Relaxed point defects in In3GaSb4 (P-43m)

Each is one defect in a periodic cell, named by the atoms that it adds and removes. Nearby atoms may have rearranged, and its site needn't be the most stable one. Unless it was free, the lattice is the bulk crystal's, which may come from another functional.

Sb in place of one In atom (Ga12In35Sb49, charge +2), relaxed in r2SCAN+rVV10:
96
Lattice="6.4177 12.8353 6.4177 6.4177 6.4177 -12.8353 -6.4177 12.8353 -6.4177" pbc="T T T"
In 3.244 19.229 -15.974
Sb 4.874 14.369 -14.374
Sb 1.551 17.68 -14.386
Sb 4.869 27.207 -14.368
In 3.228 16.037 -12.823
Ga 0.064 19.225 -12.816
In 3.25 22.394 -12.803
Sb 4.815 11.321 -11.32
Sb 1.544 14.385 -11.301
Sb -1.557 17.723 -11.306
Sb 4.87 17.717 -11.29
Sb 1.543 20.802 -11.268
Sb 4.866 24.138 -11.288
Sb 6.414 9.626 -9.623
In 3.174 12.87 -9.565
In 0 16.047 -9.621
In 6.418 16.062 -9.624
In 3.218 19.247 -9.615
In 6.417 22.447 -9.625
In 0.003 22.459 -9.599
In 3.207 25.671 -9.615
In 6.419 28.85 -9.623
Sb 1.51 11.293 -7.968
Sb -1.563 14.381 -7.962
Sb 4.874 14.406 -7.963
Sb 1.545 17.712 -7.968
Sb 7.968 17.716 -7.966
Sb 4.869 20.804 -7.962
Sb 1.549 24.131 -7.959
Sb 7.967 24.141 -7.97
Sb 4.875 27.213 -7.955
Sb 4.836 7.935 -7.935
Sb 8.013 11.315 -7.937
In 9.591 22.397 -6.452
In 3.181 9.687 -6.391
Ga -0.01 12.838 -6.404
Ga 6.364 12.841 -6.4
In 9.617 16.037 -6.429
In -3.178 16.106 -6.442
In 3.201 16.051 -6.41
Ga 6.401 19.233 -6.428
Ga 12.779 19.23 -6.427
Ga 0.021 19.261 -6.416
In 3.208 22.458 -6.415
Ga 6.416 25.658 -6.411
In 3.211 28.869 -6.42
Sb 1.548 7.964 -4.888
Sb -1.563 11.294 -4.871
Sb -4.832 14.358 -4.894
Sb 1.547 14.38 -4.882
Sb 7.969 14.365 -4.89
Sb -1.512 17.711 -4.871
Sb 4.867 17.708 -4.871
Sb 11.286 17.683 -4.866
Sb 1.547 20.814 -4.861
Sb 7.923 20.801 -4.881
Sb 4.862 24.132 -4.872
Sb 4.87 11.29 -4.844
In 9.594 19.232 -3.272
In -3.175 19.285 -3.27
In -3.204 6.42 -3.217
In 3.22 6.435 -3.207
In 0.009 9.623 -3.2
In 3.207 12.854 -3.198
In 0.03 16.042 -3.205
In 6.423 16.039 -3.223
In 3.211 19.257 -3.21
In -0.007 22.462 -3.198
In 6.389 22.457 -3.208
In 3.2 25.673 -3.216
Sb 1.545 4.872 -1.577
Sb 1.554 11.291 -1.553
Sb 4.875 7.961 -1.535
Sb -1.501 14.379 -1.54
Sb 4.888 14.388 -1.548
Sb 1.555 17.715 -1.547
Sb 7.978 17.712 -1.55
Sb 4.871 20.796 -1.541
Sb 1.55 24.142 -1.53
Ga 0.056 6.423 -0.012
In 3.224 9.635 -0.006
Ga 0.025 12.815 0.016
Ga 6.417 12.827 0.001
In 3.217 16.039 -0.008
Ga 0.009 19.239 0.001
Ga 6.419 19.243 -0.005
In 3.209 22.451 0
Sb 1.543 7.992 1.541
Sb 4.875 11.293 1.549
Sb 1.55 14.392 1.541
Sb 7.96 14.384 1.535
Sb 4.868 17.715 1.537
Sb 1.545 20.799 1.539
In 3.202 12.83 3.196
In 6.415 16.042 3.185
Sb 4.874 14.383 4.848

Sb in place of one Ga atom (Ga11In36Sb49, charge +2), relaxed in r2SCAN+rVV10:
96
Lattice="6.4177 12.8353 6.4177 6.4177 6.4177 -12.8353 -6.4177 12.8353 -6.4177" pbc="T T T"
In 0.068 15.991 -15.989
Sb 1.549 17.71 -14.357
In 3.159 9.678 -12.776
Ga 0.006 12.831 -12.829
In 3.221 16.032 -12.822
In -3.198 16.051 -12.83
Ga 0.003 19.244 -12.811
In 3.207 22.456 -12.826
Sb 4.868 11.318 -11.29
Sb 1.541 14.386 -11.297
Sb -1.551 17.709 -11.281
Sb 4.868 17.712 -11.288
Sb 1.543 20.803 -11.289
Sb 4.865 24.129 -11.286
In -3.157 12.902 -9.674
In 3.16 6.484 -9.576
In 0.004 9.633 -9.616
In 6.355 9.674 -9.575
In 3.202 12.854 -9.619
In 6.401 16.029 -9.634
In 0.015 16.051 -9.631
In 3.204 19.25 -9.628
In 6.407 22.455 -9.625
In 3.208 25.668 -9.623
Sb 1.555 11.291 -7.971
Sb 7.976 11.299 -7.958
Sb -1.515 14.38 -7.962
Sb 4.875 14.379 -7.959
Sb 1.549 17.711 -7.964
Sb 7.937 17.709 -7.97
Sb 4.869 20.797 -7.969
Sb 1.545 24.122 -7.974
Sb 7.952 24.136 -7.984
Sb 4.86 27.213 -7.955
Sb 4.876 7.962 -7.938
In 9.575 15.991 -6.481
In -3.154 16.093 -6.483
Ga 0.007 6.413 -6.412
In 3.207 9.633 -6.406
Ga 0.026 12.826 -6.415
Ga 6.413 12.827 -6.414
In 3.209 16.038 -6.425
Ga 0.004 19.245 -6.422
Ga 6.396 19.241 -6.418
In 3.212 22.461 -6.431
In -3.151 9.575 -6.35
Sb 1.544 7.967 -4.88
Sb -1.517 11.291 -4.868
Sb 4.873 11.293 -4.87
Sb 1.549 14.386 -4.876
Sb 7.953 14.379 -4.86
Sb -1.538 17.717 -4.86
Sb 4.862 17.704 -4.873
Sb 1.561 20.798 -4.886
Sb 7.937 20.799 -4.882
Sb 4.875 24.117 -4.88
Sb -4.763 14.489 -4.768
Sb 11.185 17.603 -4.766
In 0.06 3.259 -3.258
In -0.06 22.408 -3.261
In -3.195 6.419 -3.197
In 3.218 6.436 -3.214
In 0.019 9.612 -3.197
In 6.412 9.62 -3.21
In -3.154 12.774 -3.155
In 3.208 12.832 -3.213
In 0.011 16.038 -3.212
In 6.406 16.041 -3.207
In 3.212 19.251 -3.21
Sb 1.655 24.02 -1.653
Sb 1.546 4.9 -1.551
Sb 1.55 11.294 -1.551
Sb 4.868 14.379 -1.55
Sb 1.55 17.712 -1.555
Sb 4.882 20.795 -1.558
Sb -1.543 7.97 -1.546
Sb 4.879 7.963 -1.544
Sb -1.534 14.401 -1.535
Sb 7.956 17.698 -1.545
Sb -1.542 20.777 -1.544
Ga 0.002 6.428 0.002
In 3.204 9.612 -0.016
Ga -0.001 12.813 -0.002
Ga 6.418 12.824 -0.021
In 3.212 16.039 -0.013
Ga 0.002 19.224 0.001
Sb 1.543 7.973 1.541
Sb 4.868 11.291 1.521
Sb 1.529 14.402 1.526
Sb 7.955 14.382 1.519
Sb 4.855 17.718 1.533
Sb 1.544 20.778 1.541
In 3.199 6.419 3.198
In 3.152 12.775 3.152
Sb 4.755 14.496 4.755
Sb 6.416 12.834 6.414

One interstitial Ga atom (Ga13In36Sb48, charge +3), relaxed in r2SCAN+rVV10:
97
Lattice="6.4177 12.8353 6.4177 6.4177 6.4177 -12.8353 -6.4177 12.8353 -6.4177" pbc="T T T"
Sb 1.49 20.848 -17.658
In -0.033 16.066 -16.033
In 3.199 19.259 -15.961
Sb 4.849 14.365 -14.365
Sb 1.52 17.69 -14.354
Sb 4.877 20.813 -14.359
Sb 4.84 27.199 -14.353
In 3.182 9.647 -12.829
Ga -0.001 12.843 -12.842
Ga 6.412 12.843 -12.824
In 3.214 16.052 -12.822
Ga -0.008 19.258 -12.818
Ga 6.417 19.261 -12.82
In 3.185 22.464 -12.819
Ga 6.398 25.658 -12.821
Sb 4.847 11.303 -11.3
Sb 1.554 14.364 -11.301
Sb 7.954 14.385 -11.287
Sb -1.574 17.719 -11.31
Sb 4.869 17.709 -11.286
Sb 1.53 20.793 -11.28
Sb 7.951 20.806 -11.287
Sb 4.845 24.118 -11.286
Sb 7.916 27.199 -11.261
In 0.054 16.112 -9.694
In -0.009 9.658 -9.603
In 9.607 12.847 -9.62
In 3.223 12.861 -9.621
In 6.416 16.06 -9.62
In 3.208 19.263 -9.627
In 9.603 19.264 -9.622
In 6.399 22.471 -9.625
In 3.193 25.677 -9.616
In 9.612 25.676 -9.62
In 6.332 9.701 -9.55
Sb 1.572 11.292 -7.964
Sb -1.517 14.42 -8.01
Sb 4.878 14.384 -7.958
Sb 1.553 17.712 -7.96
Sb 7.945 17.717 -7.956
Sb 4.866 20.794 -7.964
Sb 11.25 20.814 -7.968
Sb 1.531 24.121 -7.962
Sb 7.941 24.124 -7.969
Sb 4.859 27.21 -7.961
Sb 4.852 7.939 -7.947
Sb 7.957 11.305 -7.94
Ga -0.004 6.414 -6.41
In 3.225 9.636 -6.407
Ga -3.243 12.845 -6.425
Ga 0.068 12.846 -6.402
Ga 6.413 12.849 -6.4
In -3.212 16.135 -6.417
In 3.225 16.062 -6.419
In 9.593 16.051 -6.411
Ga -0.003 19.256 -6.425
Ga 6.413 19.275 -6.403
Ga 12.748 19.254 -6.405
In 3.202 22.466 -6.427
Sb 1.543 7.964 -4.891
Sb 4.872 11.289 -4.864
Sb 1.562 14.41 -4.856
Sb 7.947 14.382 -4.854
Sb -1.536 17.733 -4.852
Sb 4.872 17.715 -4.869
Sb 1.55 20.784 -4.89
Sb 7.939 20.822 -4.859
Sb 4.877 24.114 -4.893
Sb -1.514 11.239 -4.839
Sb 11.233 17.704 -4.85
In -0.082 22.392 -3.269
In 3.185 25.676 -3.294
In 3.196 6.433 -3.213
In 6.405 9.628 -3.197
In 3.213 12.844 -3.209
In -0.008 16.057 -3.195
In 6.404 16.053 -3.197
In 3.197 19.25 -3.21
In 9.585 19.275 -3.197
In 0.044 9.573 -3.142
Sb 1.517 4.892 -1.564
Sb 4.877 20.774 -1.563
Sb 1.471 24.069 -1.588
Sb 4.857 7.954 -1.547
Sb 1.544 11.309 -1.542
Sb 4.855 14.378 -1.541
Sb 1.535 17.712 -1.539
Sb 7.944 17.702 -1.535
In 3.195 9.63 -0.005
Ga 6.399 12.833 -0.006
In 9.618 16.046 -0.008
In 3.2 16.056 0.003
In 3.187 22.376 0.002
Sb 4.842 11.301 1.54
Sb 7.92 14.399 1.525
Sb 4.85 17.716 1.548
In 6.39 16.058 3.214

One interstitial In atom (Ga12In37Sb48, charge +2, atomic moments summing to 0.6 μB), relaxed in r2SCAN+rVV10:
97
Lattice="6.4177 12.8353 6.4177 6.4177 6.4177 -12.8353 -6.4177 12.8353 -6.4177" pbc="T T T"
Sb 1.458 20.712 -17.786
In 3.226 12.839 -16.025
In -0.006 16.039 -16.034
In 3.198 19.183 -16.031
Sb 4.877 14.382 -14.36
Sb 1.523 17.694 -14.349
Ga 0.007 12.838 -12.83
Ga 6.421 12.833 -12.811
In 3.22 16.038 -12.821
Ga -0.01 19.242 -12.807
In 3.221 22.47 -12.766
Ga 6.441 25.676 -12.805
Ga 6.499 19.16 -12.745
Sb 4.848 11.307 -11.286
Sb 1.544 14.384 -11.291
Sb -1.561 17.698 -11.276
Sb 4.873 17.683 -11.257
Sb 1.536 20.792 -11.278
Sb 4.888 24.146 -11.266
Sb 7.976 27.224 -11.267
In -0.005 9.638 -9.611
In 6.345 9.622 -9.611
In 3.194 12.851 -9.606
In 9.642 12.914 -9.607
In 0.004 16.043 -9.63
In 6.424 16.036 -9.592
In 3.237 19.269 -9.626
In 6.431 22.466 -9.609
In 3.205 25.686 -9.612
Sb 1.544 11.292 -7.955
Sb -1.525 14.357 -7.968
Sb 1.571 17.705 -7.997
Sb 7.968 17.714 -7.959
Sb 4.886 20.802 -7.959
Sb 11.269 20.804 -7.974
Sb 1.549 24.134 -7.959
Sb 7.971 24.134 -7.958
Sb 4.871 27.216 -7.952
Sb 4.855 7.944 -7.933
Sb 7.88 11.383 -7.875
Sb 4.837 14.408 -7.949
In -3.209 16.042 -6.492
Ga 12.746 19.147 -6.501
Ga 0.101 19.342 -6.517
Ga 0.002 6.42 -6.408
In -3.21 9.62 -6.413
In 3.196 9.632 -6.405
Ga 0.007 12.826 -6.395
In 9.608 16.036 -6.414
In 3.208 16.08 -6.402
Ga 6.424 19.255 -6.408
In 3.242 22.491 -6.429
In 9.618 22.458 -6.408
Ga 6.319 12.923 -6.314
Sb 1.533 7.97 -4.866
Sb -1.538 11.273 -4.869
Sb 1.561 14.38 -4.879
Sb 4.878 17.719 -4.861
Sb 11.257 17.683 -4.856
Sb -1.458 17.788 -4.948
Sb 1.584 20.822 -4.894
Sb 7.951 20.81 -4.864
Sb 4.883 24.139 -4.865
Sb 4.836 11.29 -4.84
Sb 7.953 14.407 -4.836
In 3.207 6.429 -3.213
In 0.004 9.616 -3.185
In 6.432 9.658 -3.214
In 3.207 12.852 -3.179
In -3.214 16.064 -3.22
In 0.082 16.053 -3.185
In 6.415 16.068 -3.18
In 3.226 19.276 -3.212
In 9.612 19.263 -3.208
In 0.01 22.448 -3.234
In 3.205 25.675 -3.216
Sb 1.524 4.89 -1.556
Sb 4.881 7.986 -1.585
Sb 1.555 24.097 -1.573
Sb 1.568 11.27 -1.546
Sb -1.461 14.295 -1.466
Sb 4.88 14.385 -1.535
Sb 1.573 17.741 -1.525
Sb 7.967 17.721 -1.532
Sb -1.511 20.814 -1.517
Sb 4.877 20.805 -1.536
In 3.234 9.619 0.001
Ga 6.418 12.831 0.008
In 3.227 16.047 0.007
In 9.621 16.042 0.002
Sb 1.543 7.98 1.543
Sb 7.958 14.382 1.544
Sb 4.871 11.289 1.551
Sb 1.56 14.398 1.557
Sb 4.874 17.716 1.553
In 3.204 12.833 3.206
In 6.412 16.037 3.205

One interstitial Ga atom (Ga13In36Sb48, charge +2, atomic moments summing to 0.6 μB), relaxed in r2SCAN+rVV10:
97
Lattice="6.4177 12.8353 6.4177 6.4177 6.4177 -12.8353 -6.4177 12.8353 -6.4177" pbc="T T T"
Sb 1.498 20.848 -17.658
In 3.208 19.257 -15.952
Sb 4.848 14.371 -14.365
Sb 1.523 17.691 -14.358
Sb 4.888 20.819 -14.356
Sb 4.856 27.205 -14.357
Ga 6.415 12.842 -12.828
In 3.216 16.052 -12.818
Ga 0.001 19.258 -12.818
Ga 6.421 19.256 -12.816
In 3.203 22.469 -12.818
Ga 6.41 25.656 -12.827
Sb 4.848 11.307 -11.305
Sb 1.562 14.36 -11.304
Sb 7.959 14.383 -11.287
Sb -1.573 17.723 -11.309
Sb 4.874 17.711 -11.281
Sb 1.543 20.803 -11.284
Sb 7.964 20.808 -11.286
Sb 4.861 24.127 -11.281
Sb 7.937 27.197 -11.269
In 0.065 16.11 -9.689
In 0.004 9.63 -9.625
In 6.345 9.699 -9.553
In 3.221 12.85 -9.616
In 9.618 12.846 -9.619
In 6.419 16.048 -9.622
In 3.215 19.264 -9.63
In 9.61 19.256 -9.624
In 6.412 22.465 -9.625
In 3.203 25.675 -9.62
In 9.623 25.664 -9.62
In 6.405 28.88 -9.617
Sb 1.566 11.278 -7.974
Sb -1.504 14.421 -8.006
Sb 4.878 14.385 -7.959
Sb 1.564 17.723 -7.954
Sb 7.959 17.707 -7.962
Sb 4.876 20.793 -7.967
Sb 11.263 20.81 -7.972
Sb 1.544 24.124 -7.968
Sb 7.955 24.124 -7.969
Sb 4.866 27.212 -7.962
Sb 4.857 7.939 -7.947
Sb 7.97 11.311 -7.939
In 3.225 9.632 -6.407
Ga 0.072 12.833 -6.406
Ga 6.412 12.844 -6.402
Ga -3.223 12.852 -6.416
In 9.605 16.041 -6.411
In -3.204 16.136 -6.416
In 3.227 16.055 -6.417
Ga 12.756 19.249 -6.403
Ga 0.005 19.26 -6.419
Ga 6.42 19.254 -6.417
In 3.211 22.46 -6.435
In 9.611 22.472 -6.416
Ga 6.42 25.669 -6.427
Sb 1.554 7.959 -4.895
Sb 4.874 11.292 -4.864
Sb 1.569 14.4 -4.859
Sb 7.955 14.38 -4.859
Sb 4.877 17.712 -4.873
Sb 11.252 17.694 -4.85
Sb 1.566 20.789 -4.887
Sb 7.957 20.803 -4.876
Sb 4.886 24.108 -4.895
Sb -1.508 11.242 -4.827
Sb -1.527 17.733 -4.85
In -0.065 22.398 -3.266
In 3.204 25.672 -3.297
In 3.209 6.431 -3.207
In 6.417 9.628 -3.203
In 3.223 12.84 -3.2
In 0.005 16.049 -3.2
In 6.413 16.049 -3.204
In 3.21 19.244 -3.211
In 9.604 19.261 -3.2
In 0.059 9.568 -3.143
Sb 1.524 4.892 -1.564
Sb 4.891 20.775 -1.564
Sb 1.497 24.081 -1.583
Sb 4.872 7.963 -1.546
Sb 1.557 11.313 -1.533
Sb 4.869 14.385 -1.541
Sb 1.546 17.712 -1.544
Sb 7.956 17.706 -1.543
In 3.207 9.619 0.001
Ga 6.411 12.83 -0.01
In 3.207 16.049 0.001
In 9.624 16.047 -0.011
Ga 6.417 19.239 0.006
In 3.206 22.373 0
Sb 4.851 11.308 1.537
Sb 7.935 14.399 1.524
Sb 4.859 17.707 1.548
In 6.405 16.048 3.212

One Sb vacancy (Ga12In36Sb47, charge +3), relaxed in r2SCAN+rVV10:
95
Lattice="6.4177 12.8353 6.4177 6.4177 6.4177 -12.8353 -6.4177 12.8353 -6.4177" pbc="T T T"
In 3.216 12.822 -16.031
In 3.53 18.97 -15.72
Sb 4.862 14.393 -14.387
Sb 1.463 17.697 -14.384
Ga 6.422 12.883 -12.821
In 3.2 16.045 -12.833
Ga 0.003 19.256 -12.766
In 3.202 22.446 -12.761
Ga 6.406 25.642 -12.844
Sb 4.842 11.292 -11.353
Sb 1.528 14.379 -11.3
Sb -1.568 17.697 -11.277
Sb 4.857 17.713 -11.298
Sb 1.537 20.796 -11.251
Sb 4.87 24.138 -11.273
Sb 7.956 27.171 -11.293
In 9.586 19.22 -9.662
In 6.412 28.808 -9.651
In 3.203 12.855 -9.62
In 0.005 16.044 -9.619
In 6.395 16.05 -9.627
In 3.216 19.242 -9.615
In 6.405 22.453 -9.618
In 3.201 25.668 -9.615
In 6.141 9.934 -9.316
Sb 4.857 7.888 -7.964
Sb 1.555 11.279 -7.982
Sb -1.541 14.308 -7.97
Sb 4.88 14.377 -7.968
Sb 1.548 17.701 -7.964
Sb 7.947 17.708 -7.972
Sb 4.867 20.796 -7.965
Sb 11.235 20.832 -8.007
Sb 1.541 24.122 -7.969
Sb 7.952 24.134 -7.975
Sb 4.863 27.215 -7.953
Sb 8.042 11.351 -7.903
Ga 12.476 18.888 -6.769
In -2.899 16.35 -6.687
In 3.211 9.621 -6.412
Ga 0.069 12.835 -6.403
Ga 6.404 12.854 -6.381
In 3.225 16.044 -6.431
In 9.576 16.004 -6.447
Ga 6.392 19.227 -6.43
Ga 0.043 19.275 -6.427
In 9.553 22.435 -6.415
In 3.218 22.467 -6.436
Ga 6.41 25.657 -6.421
Sb 1.538 7.952 -4.884
Sb -1.54 11.272 -4.938
Sb 4.871 11.278 -4.875
Sb 1.59 14.377 -4.878
Sb 4.865 17.703 -4.873
Sb 1.577 20.808 -4.879
Sb 7.903 20.799 -4.884
Sb 4.87 24.125 -4.877
Sb 7.951 14.386 -4.845
Sb 11.227 17.662 -4.832
Sb -1.479 17.769 -4.793
In 3.185 25.684 -3.274
In 3.213 6.43 -3.201
In 0.014 9.617 -3.204
In 6.404 9.626 -3.193
In 3.226 12.819 -3.2
In 0.08 16.028 -3.215
In 6.397 16.045 -3.198
In 3.22 19.251 -3.211
In 9.548 19.262 -3.233
In -0.02 22.426 -3.247
In 6.399 22.465 -3.202
Sb 1.475 4.871 -1.563
Sb 1.544 11.294 -1.555
Sb 1.589 24.085 -1.593
Sb 4.871 7.958 -1.535
Sb 4.871 14.376 -1.545
Sb -1.472 14.457 -1.474
Sb 1.563 17.72 -1.543
Sb 7.951 17.705 -1.544
Sb -1.537 20.805 -1.536
Sb 4.878 20.798 -1.547
In 3.215 9.633 -0.015
Ga 0.039 12.81 0.039
Ga 6.404 12.81 -0.017
In 3.218 16.036 -0.007
In 9.625 16.048 -0.012
Ga 6.409 19.238 0
In 3.185 22.394 0.008
Sb 1.537 8.006 1.536
Sb 4.866 11.29 1.541
Sb 1.545 14.408 1.546
Sb 7.949 14.382 1.496
Sb 4.86 17.714 1.543
In 3.198 6.489 3.195
In 6.413 16.013 3.151

Ga in place of one Sb atom (Ga13In36Sb47, charge -2), relaxed in r2SCAN+rVV10:
96
Lattice="6.4177 12.8353 6.4177 6.4177 6.4177 -12.8353 -6.4177 12.8353 -6.4177" pbc="T T T"
In 3.05 19.405 -16.2
In -0.006 16.07 -16.041
Sb 1.575 17.739 -14.415
In 3.187 16.046 -12.863
Ga -0.015 19.227 -12.863
In 3.207 22.457 -12.883
In 3.252 9.624 -12.843
Sb 4.9 11.266 -11.256
Sb 1.542 14.382 -11.309
Sb -1.553 17.706 -11.288
Sb 4.861 17.701 -11.302
Sb 1.536 20.8 -11.321
Sb 4.859 24.115 -11.305
In 6.56 9.471 -9.763
In 3.208 12.818 -9.655
In 3.246 6.415 -9.625
In -3.201 12.833 -9.599
In -0.016 16.013 -9.632
In 6.415 16.032 -9.636
In 3.196 19.253 -9.642
In 6.417 22.454 -9.636
In 3.209 25.67 -9.635
Sb 4.896 7.996 -7.982
Sb 1.545 11.289 -7.973
Sb 7.916 11.262 -8.004
Sb 4.866 14.37 -7.972
Sb 1.538 17.701 -7.984
Sb 7.97 17.701 -7.979
Sb 4.871 20.79 -7.972
Sb 1.539 24.121 -7.977
Sb 7.971 24.112 -7.973
Sb 4.876 27.213 -7.972
Sb -1.565 14.414 -7.943
In 3.205 9.6 -6.437
In -3.204 9.654 -6.429
Ga -0.031 12.81 -6.432
Ga 6.425 12.808 -6.431
In 3.199 16.026 -6.427
In 9.639 16.043 -6.407
Ga -0.014 19.224 -6.415
Ga 6.429 19.242 -6.419
In 3.21 22.455 -6.421
Ga 6.421 25.653 -6.425
In 3.207 28.869 -6.419
Ga -6.285 12.938 -6.296
In -3.352 15.894 -6.285
Sb 1.528 7.968 -4.881
Sb 4.856 11.285 -4.881
Ga -4.902 14.378 -4.906
Sb 1.515 14.383 -4.884
Sb 7.954 14.379 -4.887
Sb -1.588 17.679 -4.925
Sb 4.862 17.703 -4.882
Sb 11.303 17.724 -4.906
Sb 1.533 20.795 -4.891
Sb 7.98 20.799 -4.884
Sb 4.865 24.126 -4.873
Sb -1.583 11.323 -4.844
In -0.006 3.205 -3.177
In 3.179 6.405 -3.214
In -0.03 9.628 -3.232
In 6.41 9.609 -3.22
In 3.192 12.835 -3.224
In -0.052 16.039 -3.215
In 6.42 16.038 -3.211
In -3.209 19.217 -3.211
In 3.201 19.253 -3.213
In 6.424 22.448 -3.216
In 0.012 22.458 -3.204
Sb 4.865 7.953 -1.556
Sb 1.532 11.284 -1.561
Sb -1.588 14.333 -1.589
Sb 4.867 14.373 -1.554
Sb 1.531 17.697 -1.567
Sb 7.969 17.711 -1.56
Sb -1.555 20.793 -1.559
Sb 1.576 4.851 -1.528
Sb -1.546 7.961 -1.547
Sb 4.866 20.796 -1.548
Sb 1.517 24.14 -1.544
Ga -0.011 6.379 -0.011
In 3.198 9.616 -0.007
Ga -0.023 12.837 -0.024
Ga 6.417 12.825 0.006
In 3.202 16.039 -0.01
Ga 0.001 19.247 -0.003
Ga 6.414 19.238 -0.003
Sb 1.539 7.948 1.536
Sb 4.859 11.284 1.546
Sb 1.533 14.373 1.525
Sb 4.866 17.696 1.544
Sb 1.539 20.816 1.534
Sb 7.958 14.381 1.552
In 3.215 12.862 3.212
In 3.203 19.259 3.199
Sb 4.899 14.342 4.892

In in place of one Sb atom (Ga12In37Sb47, charge -2), relaxed in r2SCAN+rVV10:
96
Lattice="6.4177 12.8353 6.4177 6.4177 6.4177 -12.8353 -6.4177 12.8353 -6.4177" pbc="T T T"
In 3.126 19.336 -16.112
In -0.005 16.067 -16.043
Sb 1.57 17.712 -14.386
Sb 4.859 20.759 -14.392
Ga -0.014 19.228 -12.856
In 3.208 22.458 -12.872
In 3.253 9.618 -12.838
Ga 6.407 12.797 -12.844
In 3.196 16.03 -12.847
Sb 4.879 11.286 -11.253
Sb 1.543 14.376 -11.313
Sb -1.551 17.705 -11.287
Sb 4.866 17.701 -11.301
Sb 1.536 20.801 -11.314
Sb 4.861 24.12 -11.298
In 6.495 9.548 -9.673
In 3.243 6.417 -9.626
In -3.205 12.833 -9.603
In 3.192 12.828 -9.648
In 0.001 16.017 -9.65
In 6.41 16.028 -9.631
In 3.202 19.253 -9.642
In 6.42 22.459 -9.629
In 3.21 25.671 -9.628
Sb 4.869 7.992 -7.951
Sb 1.543 11.29 -7.968
Sb 7.921 11.295 -7.966
Sb -1.538 14.409 -7.971
Sb 4.863 14.368 -7.964
Sb 1.542 17.701 -7.988
Sb 7.967 17.696 -7.979
Sb 4.876 20.79 -7.973
Sb 1.54 24.121 -7.975
Sb 7.975 24.112 -7.968
Sb 4.878 27.214 -7.969
In 3.185 9.604 -6.419
In -3.206 9.654 -6.426
Ga -6.361 12.85 -6.369
Ga -0.029 12.812 -6.428
Ga 6.417 12.824 -6.404
In -3.269 15.971 -6.355
In 3.199 16.031 -6.424
In 9.612 16.017 -6.408
Ga 0.009 19.239 -6.42
Ga 6.429 19.239 -6.419
In 3.223 22.464 -6.425
Ga 6.422 25.653 -6.425
In 3.208 28.869 -6.417
Sb 1.519 7.965 -4.88
Sb 4.848 11.285 -4.874
In -4.902 14.377 -4.906
Sb 1.518 14.384 -4.883
Sb 7.938 14.381 -4.86
Sb -1.555 17.71 -4.922
Sb 4.863 17.704 -4.878
Sb 11.27 17.69 -4.906
Sb 1.557 20.797 -4.903
Sb 7.976 20.797 -4.882
Sb 4.871 24.129 -4.87
Sb -1.561 11.302 -4.843
In -0.005 3.199 -3.178
In 3.183 6.418 -3.229
In -0.02 9.615 -3.224
In 6.409 9.612 -3.217
In 3.19 12.836 -3.217
In -0.047 16.039 -3.215
In 6.414 16.048 -3.195
In -3.211 19.218 -3.213
In 3.205 19.254 -3.21
In 0.009 22.433 -3.228
In 6.424 22.448 -3.213
Sb 1.574 4.874 -1.551
Sb 4.869 7.95 -1.556
Sb 1.531 11.284 -1.555
Sb 1.532 17.701 -1.565
Sb 7.97 17.716 -1.553
Sb -1.557 20.79 -1.559
Sb 1.515 24.108 -1.576
Sb -1.545 7.957 -1.544
Sb 4.864 14.374 -1.548
Sb 4.866 20.798 -1.545
In 3.2 9.612 -0.01
Ga -0.005 12.84 -0.004
Ga 6.415 12.822 0.007
In 3.202 16.043 -0.006
Ga 0.001 19.249 -0.001
Ga 6.411 19.238 -0.001
Sb 1.538 7.95 1.537
Sb 4.856 11.279 1.544
Sb 1.538 14.382 1.534
Sb 7.956 14.379 1.548
Sb 4.867 17.695 1.548
Sb 1.542 20.815 1.537
In 3.203 12.855 3.201
In 3.204 19.257 3.201
Sb 4.877 14.337 4.872
